Relaxed point defects in Hf3ZrO8 (P1)

Each is one defect in a periodic cell, named by the atoms that it adds and removes. Nearby atoms may have rearranged, and its site needn't be the most stable one. Unless it was free, the lattice is the bulk crystal's, which may come from another functional.

Mo in place of one Zr atom (Hf24MoO64Zr7, charge -4, atomic moments summing to 1.9 μB), loosely relaxed in HSE06:
96
Lattice="-0.0023 -0.0165 10.5124 10.0809 -0.0064 5.2557 -0.0294 10.1297 5.2562" pbc="T T T"
O 0.935 0.745 1.723
Hf 0.057 2.476 2.324
O 1.675 3.399 3.152
O 4.234 1.439 3.833
O 1.564 1.082 4.27
O 6.773 0.701 4.395
O 1.678 5.848 4.439
Hf 2.72 2.616 4.851
Hf 4.987 0.069 5.207
Hf 10.08 0.012 5.299
Hf 5.025 5.11 5.283
O 1.01 3.277 5.784
O 6.056 3.309 5.801
O 0.955 8.304 5.782
O 3.624 1.329 6.293
O 8.686 1.282 6.264
O 3.679 6.378 6.29
O 8.744 3.778 6.545
O 3.689 3.875 6.51
O 0.981 0.65 6.912
O 5.995 0.771 6.98
O 0.851 5.632 7.027
O 6.015 5.825 7.023
Hf 0.008 2.484 7.461
Hf 4.99 2.572 7.535
Hf 4.939 7.674 7.545
Hf 0.052 7.608 7.59
Zr 2.671 0.037 7.854
Zr 7.682 -0.009 7.858
Zr 7.685 5.044 7.899
Zr 2.618 5.178 7.922
O 2.013 7.45 8.158
Mo 2.156 9.708 8.24
O 1.678 3.189 8.385
O 6.682 3.246 8.425
O 6.685 8.297 8.428
O 9.016 1.233 8.872
O 4.022 1.3 8.866
O 9.066 6.323 8.943
O 4.155 6.324 9.002
O 4.042 3.812 9.138
O 4.022 8.886 9.101
O 9.061 3.761 9.177
O 1.683 0.71 9.633
O 6.667 0.734 9.632
O 6.739 5.778 9.684
O 1.741 5.57 9.787
Hf 2.658 7.58 10.106
Hf 7.722 2.477 10.184
Hf 2.672 2.557 10.151
Hf 7.698 7.613 10.176
Hf 0.207 9.9 10.299
Hf 4.985 0.015 10.536
Hf 5.027 5.071 10.539
Hf 10.063 5.052 10.519
O 0.913 8.08 11.039
O 0.978 3.208 11.061
O 6.085 3.308 11.066
O 6.032 8.359 11.059
O 3.824 1.427 11.399
O 8.669 1.282 11.567
O 3.678 6.39 11.587
O 8.692 6.36 11.559
O 3.66 8.923 11.729
O 8.692 8.883 11.748
O 8.733 3.796 11.769
O 3.676 3.862 11.765
O 6.03 0.714 12.281
O 0.92 5.753 12.327
O 6.021 5.827 12.286
Hf 4.993 2.498 12.787
Hf 4.996 7.644 12.772
Zr 7.755 -0.009 13.101
Zr 2.676 5.145 13.149
Zr 7.729 5.057 13.139
O 6.715 3.229 13.675
O 1.661 8.296 13.658
O 6.659 8.301 13.704
O 9.123 1.255 14.171
O 9.115 6.306 14.229
O 4.052 6.416 14.216
O 4.023 8.912 14.349
O 9.066 3.776 14.417
O 4.046 3.907 14.371
O 8.966 8.79 14.394
O 6.717 5.779 14.909
Hf 7.711 2.504 15.411
Hf 2.685 7.66 15.444
Hf 7.683 7.576 15.465
Hf 10.05 5.01 15.819
O 6.029 8.337 16.339
O 8.667 6.298 16.831
O 3.643 8.883 16.933
O 8.71 8.817 17.012
Hf 10.027 7.564 18.077
O 9.063 8.838 19.646

Cl in place of one O atom (ClHf24O63Zr8, charge -1), loosely relaxed in r2SCAN:
96
Lattice="-0.0023 -0.0165 10.5124 10.0809 -0.0064 5.2557 -0.0294 10.1297 5.2562" pbc="T T T"
O 0.891 0.635 1.761
Zr 2.634 0.038 2.655
Cl 1.719 3.033 3.013
O 4.097 1.309 3.75
O 6.729 0.721 4.362
O 1.724 5.775 4.353
O 1.805 0.634 4.501
Hf 2.832 2.5 5.129
Hf 0.013 5.082 5.24
O 6.028 3.201 5.817
O 1.076 3.283 5.771
O 0.995 8.291 5.762
O 8.664 1.198 6.155
O 3.679 6.327 6.258
O 3.716 1.237 6.386
O 3.77 3.768 6.583
O 5.964 0.623 7.007
O 0.997 0.73 7.03
O 0.976 5.795 6.982
O 6.048 5.88 6.962
Hf 9.617 2.42 7.445
Hf 5.028 7.634 7.528
Hf 5.213 2.452 7.61
Zr 2.719 -0.009 7.895
Zr 7.746 0.071 7.905
Zr 2.675 5.045 7.884
Zr 7.707 5.182 7.905
O 1.637 3.211 8.413
O 1.678 8.289 8.408
O 6.731 8.327 8.402
O 6.403 3.697 8.688
O 4.06 6.327 8.873
O 9.146 6.366 8.939
O 4.06 1.295 8.983
O 9.06 3.812 9.035
O 9.293 1.179 9.064
O 4.058 8.859 9.105
O 3.903 3.803 9.216
O 1.661 5.784 9.638
O 1.704 0.694 9.655
O 6.678 0.719 9.669
O 6.748 5.957 9.663
Hf 7.712 2.466 10.002
Hf 2.699 7.589 10.134
Hf 2.605 2.542 10.188
Hf 7.761 7.673 10.168
Hf 5.156 4.942 10.399
Hf 4.993 0.015 10.538
Hf 0.006 10.104 10.538
Hf 5.031 10.111 10.495
O 0.856 3.211 11.012
O 6.068 8.353 11.036
O 6.073 3.203 11.103
O 1.028 8.289 11.054
O 8.702 1.279 11.538
O 3.727 6.352 11.482
O 8.725 6.357 11.523
O 3.618 1.294 11.591
O 8.763 3.82 11.686
O 3.676 8.847 11.725
O 8.726 8.864 11.727
O 3.706 3.832 11.774
O 1.013 5.775 12.241
O 6.02 5.776 12.236
O 5.969 0.717 12.289
Hf 5.087 7.621 12.742
Hf 5.015 2.534 12.804
Hf 10.041 2.529 12.757
Hf 0.014 7.596 12.764
Hf 10.054 7.611 12.786
Zr 7.722 0.013 13.084
Zr 7.733 5.073 13.079
Zr 2.813 5.253 13.056
O 6.694 3.246 13.682
O 1.709 8.256 13.665
O 6.71 8.272 13.698
O 9.096 1.278 14.149
O 9.091 6.326 14.162
O 4.131 6.393 14.181
O 9.083 3.796 14.326
O 4.029 3.831 14.438
O 9.09 8.826 14.392
O 4.043 8.881 14.39
O 6.744 5.749 14.904
Hf 7.693 2.537 15.344
Hf 2.694 7.589 15.429
Hf 7.704 7.592 15.41
Hf 10.057 5.042 15.744
Hf -0.005 10.085 15.737
Hf 5.065 5.05 15.786
O 6.041 8.36 16.309
O 8.75 6.352 16.794
O 8.533 3.834 16.906
O 3.646 8.861 17.003
O 8.728 8.853 16.988
O 9.114 8.868 19.589

Cl in place of one O atom (ClHf24O63Zr8, atomic moments summing to 0.7 μB), loosely relaxed in r2SCAN:
96
Lattice="-0.0023 -0.0165 10.5124 10.0809 -0.0064 5.2557 -0.0294 10.1297 5.2562" pbc="T T T"
O 0.894 0.647 1.75
Zr 2.649 0.044 2.645
Cl 1.749 3.032 2.997
O 4.096 1.321 3.739
O 6.727 0.715 4.355
O 1.719 5.778 4.368
O 1.78 0.646 4.482
Hf 2.816 2.5 5.113
Hf 0.009 5.066 5.23
Hf 5.073 0.003 5.258
O 5.992 3.217 5.777
O 1.058 3.264 5.769
O 0.998 8.297 5.773
O 8.643 1.194 6.172
O 3.674 6.346 6.284
O 3.705 1.248 6.375
O 3.718 3.793 6.555
O 0.994 0.73 7.024
O 5.998 0.719 7.019
O 0.973 5.785 6.988
O 6.024 5.843 6.99
Hf 9.681 2.409 7.405
Hf -0.023 7.603 7.53
Hf 5.024 7.635 7.532
Hf 5.074 2.52 7.598
Zr 2.694 -0.012 7.897
Zr 7.74 0.005 7.893
Zr 2.671 5.084 7.89
Zr 7.707 5.121 7.884
O 1.671 3.23 8.414
O 1.684 8.289 8.408
O 6.725 8.295 8.419
O 6.659 3.369 8.461
O 9.127 6.338 8.936
O 4.061 6.351 8.921
O 9.213 1.191 9.011
O 4.041 1.296 8.971
O 9.095 3.78 9.057
O 4.061 8.883 9.113
O 4.019 3.806 9.166
O 1.693 0.705 9.658
O 6.695 0.77 9.658
O 1.677 5.786 9.653
O 6.733 5.832 9.656
Hf 7.727 2.513 10.128
Hf 2.687 7.632 10.142
Hf 2.634 2.546 10.167
Hf 7.745 7.619 10.164
Hf 5.027 0.03 10.527
Hf 5.058 5.06 10.485
Hf -0.008 10.107 10.518
O 0.879 3.202 11.005
O 6.062 3.28 11.061
O 1.02 8.304 11.067
O 6.072 8.36 11.055
O 8.718 1.266 11.54
O 8.719 6.327 11.526
O 3.704 6.394 11.522
O 3.64 1.312 11.576
O 8.745 3.79 11.695
O 3.689 3.864 11.75
O 8.724 8.834 11.724
O 3.681 8.873 11.733
O 1.001 5.768 12.248
O 5.998 0.754 12.274
O 6.008 5.815 12.264
Hf 10.061 2.522 12.776
Hf 5.009 2.552 12.792
Hf 0.002 7.582 12.777
Hf 5.073 7.655 12.779
Zr 7.72 -0.009 13.096
Zr 7.727 5.073 13.092
Zr 2.792 5.269 13.087
O 6.695 3.247 13.66
O 1.709 8.248 13.671
O 6.713 8.288 13.718
O 9.092 1.262 14.15
O 9.095 6.316 14.168
O 4.124 6.408 14.203
O 9.083 3.786 14.327
O 4.024 3.845 14.416
O 9.105 8.812 14.396
O 4.05 8.892 14.394
O 6.742 5.755 14.911
Hf 7.67 2.53 15.342
Hf 2.698 7.608 15.445
Hf 7.718 7.585 15.428
Hf 10.061 5.033 15.739
Hf -0.018 10.078 15.734
Hf 5.059 5.059 15.776
O 6.053 8.368 16.325
O 8.742 6.329 16.795
O 8.556 3.797 16.9
O 8.725 8.842 16.994
O 3.657 8.878 17.003
O 9.101 8.838 19.605

Cl in place of one O atom (ClHf48O127Zr16, charge +1), relaxed in r2SCAN:
192
Lattice="10.0538 10.1398 -0.0004 -10.1103 10.1361 0.0004 10.0798 -0.0146 10.5119" pbc="T T T"
Hf -0.042 10.149 0.002
Hf -5.095 10.169 0.014
O 0.894 3.221 0.501
O 0.996 8.354 0.548
O 0.97 13.416 0.544
O 5.97 13.388 0.519
O 0.955 18.461 0.529
O -4.053 8.371 0.555
O 6.06 8.382 0.55
O -4.07 13.42 0.551
O -1.359 6.351 1.038
O 3.699 6.417 1.017
O -1.403 11.423 1.023
O 3.63 11.443 1.038
O 8.568 11.373 0.967
O -1.408 16.484 1.022
O 3.631 16.512 1.029
O -1.499 3.818 1.138
O -6.471 11.463 1.06
O 3.683 3.882 1.233
O -6.438 8.906 1.241
O -1.376 8.872 1.238
O 3.663 8.902 1.225
O 8.703 8.857 1.235
O -1.399 13.943 1.229
O 3.636 13.963 1.239
O 1.001 5.805 1.734
O -4.087 5.814 1.75
O 6.002 5.828 1.751
O 10.93 10.81 1.75
O -4.116 10.895 1.769
O 0.936 10.872 1.761
O 5.951 10.855 1.769
O 0.93 15.94 1.752
Hf -0.357 2.444 2.123
Hf -5.083 7.632 2.279
Hf -0.014 7.61 2.275
Hf 5.041 7.667 2.258
Hf -5.094 12.7 2.295
Hf -0.044 12.682 2.281
Hf 4.985 12.69 2.28
Hf -0.053 17.744 2.281
Zr -2.397 5.107 2.625
Zr 2.789 5.292 2.578
Zr -2.397 10.148 2.61
Zr 7.632 10.081 2.623
Zr -7.468 10.173 2.645
Zr 2.648 10.16 2.618
Zr -2.406 15.218 2.614
Zr 2.633 15.227 2.621
Cl 1.758 3.04 3.002
O 6.701 13.365 3.149
O -3.378 8.299 3.172
O 1.693 8.276 3.161
O 6.709 8.285 3.192
O -3.409 13.38 3.179
O 1.645 13.378 3.173
O 1.631 18.45 3.171
O 9.008 11.384 3.64
O 4.083 1.302 3.739
O -0.984 6.34 3.672
O 9.081 6.346 3.671
O 4.114 6.423 3.694
O -1.019 11.416 3.665
O 4.017 11.435 3.678
O 4.016 16.497 3.674
O 9.075 13.921 3.81
O 4.023 3.85 3.915
O -0.991 8.866 3.865
O 4.038 8.903 3.876
O 9.071 8.858 3.89
O -1.02 13.937 3.869
O 4.024 13.949 3.875
O 4.006 19.021 3.867
O 1.698 5.792 4.365
O 6.728 5.782 4.413
O -3.368 10.844 4.402
O 1.651 10.862 4.399
O 6.676 10.86 4.404
O 1.639 15.94 4.401
O 6.687 15.927 4.393
O 11.772 10.817 4.461
Hf -2.358 7.606 4.904
Hf 2.68 7.628 4.93
Hf 7.715 7.599 4.936
Hf -2.389 12.675 4.91
Hf 2.652 12.68 4.908
Hf 7.681 12.67 4.906
Hf 2.642 17.753 4.912
Hf 2.809 2.489 5.124
Hf -0.001 5.067 5.231
Hf -0.036 10.141 5.248
Hf -0.045 15.201 5.247
Hf 5.053 5.072 5.273
Hf -5.04 10.104 5.254
Hf 4.996 10.147 5.264
Hf 10.054 10.119 5.256
Hf 4.989 15.209 5.253
O 6.035 3.252 5.806
O 0.998 8.342 5.796
O 6.037 8.347 5.811
O 11.074 8.335 5.816
O 0.977 13.412 5.803
O 6.024 13.408 5.8
O 11.108 13.411 5.777
O 6.016 18.465 5.801
O 3.662 6.334 6.286
O 8.711 6.351 6.292
O -1.39 11.416 6.276
O 3.639 11.42 6.293
O 8.698 11.415 6.266
O 3.632 16.481 6.281
O 8.685 16.478 6.268
O 13.775 11.365 6.364
O 3.713 3.778 6.55
O 8.706 3.804 6.475
O -1.372 8.86 6.48
O 3.663 8.867 6.495
O 8.708 8.87 6.503
O 13.752 8.857 6.494
O 3.654 13.938 6.488
O 8.715 13.936 6.456
O 6.04 0.726 7.006
O 0.969 5.793 6.984
O 6.011 5.811 7.018
O 11.037 5.796 7.016
O 0.941 10.862 7.012
O 5.981 10.873 7.022
O 11.042 10.878 7.015
O 5.976 15.93 7.007
Hf -0.02 7.594 7.524
Hf 5.018 7.609 7.544
Hf 10.054 7.605 7.541
Hf -0.05 12.673 7.526
Hf 4.995 12.675 7.543
Hf 10.042 12.669 7.529
Hf 4.989 17.73 7.537
Hf 5.056 2.514 7.583
Zr 2.659 5.079 7.891
Zr 7.728 5.101 7.867
Zr -2.383 10.123 7.864
Zr 2.645 10.145 7.875
Zr 7.682 10.14 7.88
Zr 12.725 10.122 7.9
Zr 2.636 15.208 7.865
Zr 7.687 15.203 7.857
O 6.716 3.264 8.405
O 1.662 8.295 8.421
O 6.707 8.293 8.435
O 11.742 8.295 8.432
O 1.646 13.361 8.419
O 6.688 13.371 8.422
O 11.728 13.367 8.419
O 6.674 18.427 8.426
O 9.081 1.27 8.916
O 4.042 6.346 8.932
O 14.121 6.342 8.926
O 9.087 6.351 8.94
O 4.009 11.424 8.946
O 9.061 11.413 8.918
O 14.097 11.409 8.95
O 9.059 16.471 8.914
O 9.09 3.805 9.087
O 4.039 8.874 9.136
O 9.073 8.866 9.14
O 14.12 8.864 9.136
O 4.015 13.934 9.132
O 9.063 13.93 9.118
O 14.1 13.935 9.143
O 9.045 18.986 9.12
O 16.735 10.88 9.611
O 6.691 15.92 9.644
O 11.72 15.924 9.647
O 6.713 5.785 9.66
O 11.756 5.781 9.657
O 1.65 10.849 9.659
O 6.681 10.861 9.66
O 11.729 10.854 9.661
Hf 7.661 2.549 10.091
Hf 2.67 7.607 10.166
Hf 7.7 7.604 10.181
Hf 12.738 7.617 10.155
Hf 2.618 12.679 10.159
Hf 7.687 12.671 10.164
Hf 12.725 12.678 10.174
Hf 7.685 17.727 10.159
Hf 5.012 5.068 10.511
Hf 10.062 5.059 10.49
Hf 15.072 10.153 10.509
Hf 5.008 15.199 10.491
Hf 10.029 15.196 10.507
Hf 10.025 20.228 10.489

Cl in place of one O atom (ClHf24O63Zr8, charge +1), loosely relaxed in HSE06:
96
Lattice="-0.0023 -0.0165 10.5124 10.0809 -0.0064 5.2557 -0.0294 10.1297 5.2562" pbc="T T T"
O 0.89 0.68 1.746
Zr 2.642 0.032 2.647
Cl 1.758 3.049 3.007
O 4.067 1.302 3.729
O 6.709 0.725 4.353
O 1.706 5.791 4.353
O 1.724 0.686 4.451
Hf 2.817 2.484 5.125
Hf 0.013 5.058 5.239
O 6 3.215 5.786
O 1.065 3.278 5.782
O 0.999 8.324 5.788
O 8.615 1.22 6.207
O 3.687 6.336 6.281
O 3.729 1.235 6.369
O 3.722 3.782 6.561
O 1.009 0.74 7.013
O 6.022 0.701 7.031
O 0.993 5.803 6.982
O 6.036 5.817 7.002
Hf 9.73 2.424 7.368
Hf -0.014 7.587 7.532
Hf 5.017 7.611 7.535
Hf 5.071 2.51 7.597
Zr 2.674 5.071 7.89
Zr 7.716 5.09 7.884
O 1.67 3.245 8.427
O 6.746 3.246 8.423
O 1.659 8.318 8.429
O 6.705 8.298 8.437
O 9.029 1.234 8.886
O 4.043 6.345 8.923
O 9.103 6.325 8.924
O 4.028 1.283 8.965
O 9.11 3.77 9.068
O 4.035 8.876 9.127
O 4.043 3.796 9.158
O 6.687 0.734 9.646
O 1.672 5.797 9.64
O 6.727 5.791 9.638
O 1.671 0.715 9.65
Hf 2.673 7.621 10.148
Hf 2.651 2.53 10.158
Hf 7.721 2.515 10.168
Hf 7.734 7.587 10.161
Hf 5.02 0.009 10.54
Hf -0.012 5.038 10.477
Hf 5.044 5.058 10.502
Hf -0.011 10.097 10.515
Hf 5.036 10.111 10.509
O 0.899 3.21 11.014
O 6.051 3.273 11.055
O 1.012 8.332 11.075
O 6.078 8.359 11.069
O 8.741 1.253 11.507
O 8.729 6.319 11.526
O 3.709 6.39 11.527
O 3.642 1.299 11.577
O 8.744 3.781 11.709
O 3.683 8.867 11.748
O 3.691 3.859 11.757
O 8.718 8.831 11.756
O 1.017 5.782 12.238
O 6.016 0.757 12.264
O 6.022 5.819 12.255
Hf 5 2.536 12.795
Hf 10.071 2.511 12.778
Hf 0 7.57 12.787
Hf 5.051 7.633 12.775
Zr 7.724 5.067 13.105
Zr 2.795 5.272 13.088
Zr 7.649 10.046 13.149
Zr 2.656 10.103 13.161
O 6.68 3.261 13.66
O 1.694 8.264 13.686
O 6.715 8.268 13.715
O 9.069 1.253 14.141
O 9.082 6.323 14.168
O 4.11 6.399 14.199
O 9.077 3.782 14.331
O 4.007 3.834 14.427
O 9.07 8.833 14.412
O 4.036 8.88 14.406
O 6.737 5.756 14.913
Hf 7.66 2.525 15.327
Hf 2.688 7.596 15.452
Hf 7.72 7.564 15.451
Hf -0.029 10.075 15.747
Hf 5.059 5.042 15.783
O 6.052 8.354 16.335
O 8.749 6.313 16.8
O 8.588 3.787 16.904
O 8.729 8.833 17.018
O 3.66 8.868 17.023
Zr 7.68 10.097 18.365
O 9.076 8.828 19.636

Cl in place of one O atom (ClHf24O63Zr8, atomic moments summing to 0.7 μB), relaxed in HSE06:
96
Lattice="-0.0023 -0.0165 10.5124 10.0809 -0.0064 5.2557 -0.0294 10.1297 5.2562" pbc="T T T"
O 0.893 0.674 1.744
Zr 2.642 0.024 2.64
Cl 1.748 3.081 3.004
O 4.064 1.287 3.721
O 1.717 0.683 4.441
O 6.703 0.72 4.355
O 1.684 5.832 4.373
Hf 2.815 2.489 5.107
Hf 0.005 5.061 5.237
Hf 5.067 5.056 5.275
O 6.017 3.195 5.793
O 1.07 3.292 5.777
O 1.014 8.324 5.806
O 8.63 1.208 6.189
O 3.666 6.332 6.3
O 3.731 1.241 6.36
O 3.723 3.779 6.549
O 6.021 0.696 7.034
O 1.012 0.77 6.99
O 0.976 5.792 6.992
O 6.026 5.808 7.011
Hf 9.741 2.414 7.365
Hf -0.005 2.527 7.52
Hf -0.006 7.586 7.532
Hf 5 7.607 7.53
Hf 5.075 2.511 7.588
Zr 2.669 0.004 7.916
Zr 2.677 5.08 7.879
Zr 7.721 5.091 7.879
O 1.682 3.247 8.418
O 6.748 3.239 8.421
O 1.663 8.309 8.436
O 6.683 8.293 8.441
O 9.023 1.226 8.875
O 4.046 6.344 8.918
O 9.1 6.329 8.929
O 4.039 1.286 8.973
O 4.061 3.8 9.127
O 9.107 3.769 9.068
O 4.03 8.869 9.134
O 6.689 0.718 9.65
O 1.684 5.788 9.641
O 6.736 5.785 9.635
O 1.67 0.768 9.661
Hf 7.724 2.506 10.162
Hf 2.664 2.562 10.167
Hf 2.678 7.612 10.164
Hf 7.713 7.586 10.173
Hf 5.013 -0.001 10.538
Hf -0.005 5.046 10.494
Hf 5.055 5.045 10.494
Hf -0.014 10.098 10.514
Hf 5.031 10.106 10.513
O 0.905 3.224 11.011
O 6.063 3.254 11.052
O 1.01 8.338 11.073
O 6.065 8.361 11.085
O 8.738 1.251 11.501
O 8.727 6.32 11.529
O 3.762 6.381 11.49
O 3.639 1.293 11.574
O 3.709 3.846 11.712
O 8.744 3.78 11.704
O 3.651 8.87 11.749
O 8.722 8.825 11.766
O 0.988 5.816 12.211
O 6.006 0.746 12.262
O 6.035 5.801 12.257
Hf 4.991 2.537 12.789
Hf 0.005 7.566 12.784
Hf 5.002 7.613 12.791
Zr 7.726 5.066 13.114
Zr 2.814 5.296 13.118
Zr 7.64 10.026 13.145
O 6.687 3.243 13.652
O 6.704 8.25 13.714
O 1.571 8.429 13.743
O 9.069 1.248 14.121
O 9.099 6.325 14.176
O 9.086 3.777 14.328
O 4.255 6.34 14.299
O 4.031 3.801 14.439
O 9.066 8.83 14.417
O 4.019 8.873 14.379
O 6.787 5.716 14.935
Hf 7.668 2.518 15.323
Hf 2.682 7.565 15.387
Hf 7.713 7.554 15.447
Hf -0.003 10.053 15.731
O 6.049 8.343 16.329
O 8.72 6.312 16.81
O 8.593 3.78 16.905
O 8.73 8.832 17.026
O 3.666 8.869 17.017
Zr 7.673 10.09 18.368
O 9.025 8.832 19.66

Cl in place of one O atom (ClHf24O63Zr8, charge -1), relaxed in HSE06:
96
Lattice="-0.0023 -0.0165 10.5124 10.0809 -0.0064 5.2557 -0.0294 10.1297 5.2562" pbc="T T T"
O 0.904 0.647 1.756
Zr 2.631 0.033 2.661
Cl 1.707 3.049 3.021
O 4.086 1.304 3.741
O 1.717 5.79 4.337
O 6.721 0.737 4.355
O 1.799 0.646 4.491
Hf 2.833 2.49 5.129
Hf 0.018 5.079 5.243
Hf 5.067 5.058 5.277
O 6.038 3.214 5.825
O 1.085 3.294 5.776
O 1.003 8.303 5.772
O 8.672 1.196 6.157
O 3.691 6.323 6.247
O 3.729 1.23 6.377
O 3.776 3.76 6.593
O 5.981 0.625 6.992
O 1.012 0.742 7.017
O 0.99 5.807 6.973
O 6.06 5.884 6.958
Hf 9.62 2.419 7.448
Hf 5.028 7.625 7.526
Hf 5.222 2.434 7.599
Zr 7.742 0.06 7.91
Zr 2.671 5.033 7.887
Zr 7.702 5.166 7.907
O 1.629 3.225 8.42
O 1.666 8.306 8.416
O 6.72 8.344 8.41
O 6.385 3.695 8.697
O 4.042 6.325 8.858
O 9.13 6.357 8.925
O 4.054 1.293 8.972
O 9.048 3.805 9.042
O 9.281 1.168 9.056
O 4.047 8.853 9.113
O 3.883 3.812 9.238
O 1.697 0.702 9.642
O 1.65 5.799 9.624
O 6.739 5.962 9.647
O 6.667 0.722 9.654
Hf 7.712 2.455 10
Hf 2.696 7.58 10.133
Hf 2.6 2.532 10.189
Hf 7.761 7.663 10.162
Hf 5.162 4.931 10.403
Hf 4.991 0.007 10.543
Hf 0.005 10.103 10.536
Hf 5.033 10.102 10.492
O 0.868 3.229 11.016
O 6.075 8.358 11.036
O 6.083 3.21 11.111
O 1.034 8.302 11.06
O 8.711 1.275 11.534
O 3.735 6.344 11.475
O 8.736 6.353 11.515
O 3.626 1.29 11.588
O 8.781 3.826 11.705
O 3.687 8.844 11.737
O 8.733 8.861 11.737
O 3.723 3.83 11.795
O 1.029 5.79 12.231
O 6.039 5.786 12.227
O 5.984 0.725 12.28
Hf 5.092 7.612 12.735
Hf 5.019 2.524 12.804
Hf 10.045 2.522 12.756
Hf 0.014 7.588 12.762
Hf 10.054 7.603 12.786
Zr 7.723 0.004 13.089
Zr 7.733 5.065 13.086
Zr 2.817 5.249 13.051
Zr 2.69 10.116 13.152
O 6.686 3.261 13.692
O 1.699 8.275 13.672
O 6.698 8.283 13.705
O 9.083 1.278 14.138
O 9.075 6.324 14.151
O 4.117 6.394 14.163
O 9.073 3.794 14.334
O 9.078 8.821 14.399
O 4.028 8.882 14.401
O 4.014 3.828 14.452
O 6.731 5.761 14.895
Hf 7.694 2.532 15.342
Hf 2.69 7.583 15.427
Hf 7.701 7.586 15.409
Hf 10.06 5.038 15.746
Hf 0.002 10.078 15.744
O 6.045 8.37 16.316
O 8.757 6.347 16.788
O 8.544 3.832 16.912
O 3.652 8.859 17.015
O 8.738 8.853 17.001
O 9.105 8.866 19.601

V in place of one Zr atom (Hf24O64VZr7, charge -3, atomic moments summing to 2 μB), loosely relaxed in r2SCAN:
96
Lattice="-0.0023 -0.0165 10.5124 10.0809 -0.0064 5.2557 -0.0294 10.1297 5.2562" pbc="T T T"
Hf 0.04 0.006 0.042
O 0.968 0.724 1.744
Hf 0.048 2.47 2.267
O 1.661 3.287 3.174
O 4.116 1.306 3.714
O 6.749 0.714 4.409
O 1.644 0.761 4.423
O 1.679 5.818 4.42
Hf 2.682 2.509 4.854
Hf 5.005 0.027 5.204
Hf -0.009 5.052 5.242
O 1.015 3.257 5.794
O 6.057 3.282 5.798
O 0.964 8.295 5.785
O 3.658 1.29 6.28
O 8.701 1.268 6.285
O 3.643 6.357 6.302
O 3.683 3.812 6.482
O 0.955 0.718 7.021
O 6.01 0.742 6.987
O 0.933 5.741 7.022
O 5.991 5.795 7.015
Hf -0.008 2.532 7.533
Hf 5.021 2.54 7.523
Hf 4.978 7.649 7.528
Zr 2.675 0.016 7.86
Zr 7.705 0.011 7.86
Zr 2.658 5.076 7.878
Zr 7.708 5.06 7.864
V 2.569 9.937 8.054
O 1.688 3.214 8.404
O 6.709 3.224 8.422
O 1.658 8.094 8.417
O 6.705 8.294 8.422
O 4.066 1.264 8.875
O 9.074 1.264 8.923
O 4.055 6.323 8.933
O 9.094 6.33 8.921
O 4.064 3.789 9.128
O 9.077 3.786 9.147
O 4.068 8.825 9.126
O 6.714 0.725 9.644
O 1.717 0.705 9.656
O 1.7 5.711 9.689
O 6.712 5.786 9.653
Hf 2.665 7.596 10.141
Hf 2.704 2.523 10.169
Hf 7.713 2.534 10.17
Hf 7.703 7.602 10.151
Hf 5.013 -0.005 10.521
Hf 10.077 0 10.492
Hf 5.021 5.069 10.521
O 1.013 3.243 11.044
O 6.078 3.312 11.068
O 0.998 8.338 11.055
O 6.039 8.342 11.055
O 3.822 1.381 11.414
O 8.726 1.276 11.526
O 8.7 6.332 11.523
O 3.671 6.371 11.544
O 3.676 3.831 11.746
O 8.73 3.785 11.749
O 3.663 8.886 11.72
O 8.688 8.858 11.738
O 6.045 0.711 12.262
O 0.956 5.796 12.266
O 5.998 5.822 12.265
Hf 4.992 2.488 12.789
Hf -0.024 7.597 12.792
Hf 5.008 7.622 12.778
Hf 10.041 7.57 12.783
Zr 7.738 -0.008 13.145
Zr 7.691 5.047 13.135
Zr 2.683 5.097 13.151
O 6.71 3.209 13.679
O 1.667 8.294 13.676
O 6.7 8.299 13.68
O 9.151 1.252 14.209
O 9.112 6.311 14.204
O 4.088 6.358 14.22
O 4.048 3.807 14.373
O 9.09 3.772 14.385
O 9.084 8.848 14.371
O 4.041 8.87 14.355
O 6.724 5.771 14.925
Hf 7.719 2.504 15.407
Hf 2.68 7.631 15.441
Hf 7.708 7.584 15.416
Hf 10.061 5.029 15.778
Hf 5.017 5.063 15.77
O 6.036 8.308 16.31
O 8.702 6.326 16.794
O 8.735 3.765 17.005
O 8.704 8.844 16.987
O 3.655 8.875 16.967
O 9.09 8.831 19.636
